Relaxed structures: NaHCl2

A uniaxial stress strained NaHCl2 along [010]. Positive strain is tensile. The atoms and the rest of the lattice relaxed, so that the only stress is the imposed one.

NaHCl2 (Pnnm), relaxed in vdW-DF-cx (SIESTA):
{"group": "Pnnm", "cell": {"a": 5.821, "b": 6.961, "c": 4.119}, "sites": [["Cl", "4g", 0.2135, 0.3613, 0], ["H", "2c", 0, 0.5, 0], ["Na", "2a", 0, 0, 0]]}

NaHCl2 (Pnnm), +1.5% uniaxial strain along [010], relaxed in HSE06 (VASP) (doubtful: two programs disagree under PBEsol):
{"group": "Pnnm", "cell": {"a": 5.849, "b": 7.053, "c": 4.191}, "sites": [["Cl", "4g", 0.2106, 0.3668, 0], ["H", "2c", 0, 0.5, 0], ["Na", "2a", 0, 0, 0]]}

NaHCl2 (Pnnm), +1.5% uniaxial strain along [010], relaxed in PBEsol (VASP) (doubtful: two programs disagree under PBEsol):
{"group": "Pnnm", "cell": {"a": 5.785, "b": 6.983, "c": 4.134}, "sites": [["Cl", "4g", 0.2129, 0.3635, 0], ["H", "2c", 0, 0.5, 0], ["Na", "2a", 0, 0, 0]]}

NaHCl2 (Pnnm), +1.5% uniaxial strain along [010], relaxed in r2SCAN (VASP) (doubtful: two programs disagree under PBEsol):
{"group": "Pnnm", "cell": {"a": 5.811, "b": 6.946, "c": 4.095}, "sites": [["Cl", "4g", 0.2119, 0.3635, 0], ["H", "2c", 0, 0.5, 0], ["Na", "2a", 0, 0, 0]]}

NaHCl2 (Pnnm), +1.5% uniaxial strain along [010], relaxed in vdW-DF-cx (SIESTA):
{"group": "Pnnm", "cell": {"a": 5.78, "b": 7.065, "c": 4.106}, "sites": [["Cl", "4g", 0.2122, 0.3603, 0], ["H", "2c", 0, 0.5, 0], ["Na", "2a", 0, 0, 0]]}

NaHCl2 (Pnnm), +3% uniaxial strain along [010], relaxed in HSE06 (VASP) (doubtful: two programs disagree under PBEsol):
{"group": "Pnnm", "cell": {"a": 5.817, "b": 7.157, "c": 4.176}, "sites": [["Cl", "4g", 0.2097, 0.3665, 0], ["H", "2c", 0, 0.5, 0], ["Na", "2a", 0, 0, 0]]}

NaHCl2 (Pnnm), +3% uniaxial strain along [010], relaxed in PBEsol (VASP) (doubtful: two programs disagree under PBEsol):
{"group": "Pnnm", "cell": {"a": 5.751, "b": 7.086, "c": 4.119}, "sites": [["Cl", "4g", 0.2118, 0.3629, 0], ["H", "2c", 0, 0.5, 0], ["Na", "2a", 0, 0, 0]]}

NaHCl2 (Pnnm), +3% uniaxial strain along [010], relaxed in r2SCAN (VASP) (doubtful: two programs disagree under PBEsol):
{"group": "Pnnm", "cell": {"a": 5.775, "b": 7.049, "c": 4.077}, "sites": [["Cl", "4g", 0.2108, 0.3629, 0], ["H", "2c", 0, 0.5, 0], ["Na", "2a", 0, 0, 0]]}

NaHCl2 (Pnnm), +3% uniaxial strain along [010], relaxed in vdW-DF-cx (SIESTA):
{"group": "Pnnm", "cell": {"a": 5.739, "b": 7.169, "c": 4.095}, "sites": [["Cl", "4g", 0.2109, 0.3595, 0], ["H", "2c", 0, 0.5, 0], ["Na", "2a", 0, 0, 0]]}

NaHCl2 (Pnnm), +4.5% uniaxial strain along [010], relaxed in HSE06 (VASP) (doubtful: two programs disagree under PBEsol):
{"group": "Pnnm", "cell": {"a": 5.788, "b": 7.261, "c": 4.163}, "sites": [["Cl", "4g", 0.209, 0.3666, 0], ["H", "2c", 0, 0.5, 0], ["Na", "2a", 0, 0, 0]]}

NaHCl2 (Pnnm), +4.5% uniaxial strain along [010], relaxed in PBEsol (VASP) (doubtful: two programs disagree under PBEsol):
{"group": "Pnnm", "cell": {"a": 5.718, "b": 7.189, "c": 4.107}, "sites": [["Cl", "4g", 0.2107, 0.3626, 0], ["H", "2c", 0, 0.5, 0], ["Na", "2a", 0, 0, 0]]}

NaHCl2 (Pnnm), +4.5% uniaxial strain along [010], relaxed in r2SCAN (VASP) (doubtful: two programs disagree under PBEsol):
{"group": "Pnnm", "cell": {"a": 5.737, "b": 7.151, "c": 4.067}, "sites": [["Cl", "4g", 0.2098, 0.3624, 0], ["H", "2c", 0, 0.5, 0], ["Na", "2a", 0, 0, 0]]}

NaHCl2 (Pnnm), +4.5% uniaxial strain along [010], relaxed in vdW-DF-cx (SIESTA):
{"group": "Pnnm", "cell": {"a": 5.698, "b": 7.273, "c": 4.084}, "sites": [["Cl", "4g", 0.2096, 0.3588, 0], ["H", "2c", 0, 0.5, 0], ["Na", "2a", 0, 0, 0]]}

NaHCl2 (Pnnm), +4.5% uniaxial strain along [010], other dimensions held, relaxed in HSE06 (VASP) (doubtful: two programs disagree under PBEsol):
{"group": "Pnnm", "cell": {"a": 5.88, "b": 7.261, "c": 4.207}, "sites": [["Cl", "4g", 0.2085, 0.3691, 0], ["H", "2c", 0, 0.5, 0], ["Na", "2a", 0, 0, 0]]}

NaHCl2 (Pnnm), +4.5% uniaxial strain along [010], other dimensions held, relaxed in PBEsol (VASP) (doubtful: two programs disagree under PBEsol):
{"group": "Pnnm", "cell": {"a": 5.818, "b": 7.189, "c": 4.151}, "sites": [["Cl", "4g", 0.2103, 0.3654, 0], ["H", "2c", 0, 0.5, 0], ["Na", "2a", 0, 0, 0]]}

NaHCl2 (Pnnm), +4.5% uniaxial strain along [010], other dimensions held, relaxed in r2SCAN (VASP) (doubtful: two programs disagree under PBEsol):
{"group": "Pnnm", "cell": {"a": 5.842, "b": 7.151, "c": 4.11}, "sites": [["Cl", "4g", 0.2093, 0.3652, 0], ["H", "2c", 0, 0.5, 0], ["Na", "2a", 0, 0, 0]]}

NaHCl2 (Pnnm), +4.5% uniaxial strain along [010], other dimensions held, relaxed in vdW-DF-cx (SIESTA):
{"group": "Pnnm", "cell": {"a": 5.821, "b": 7.273, "c": 4.119}, "sites": [["Cl", "4g", 0.2089, 0.3618, 0], ["H", "2c", 0, 0.5, 0], ["Na", "2a", 0, 0, 0]]}
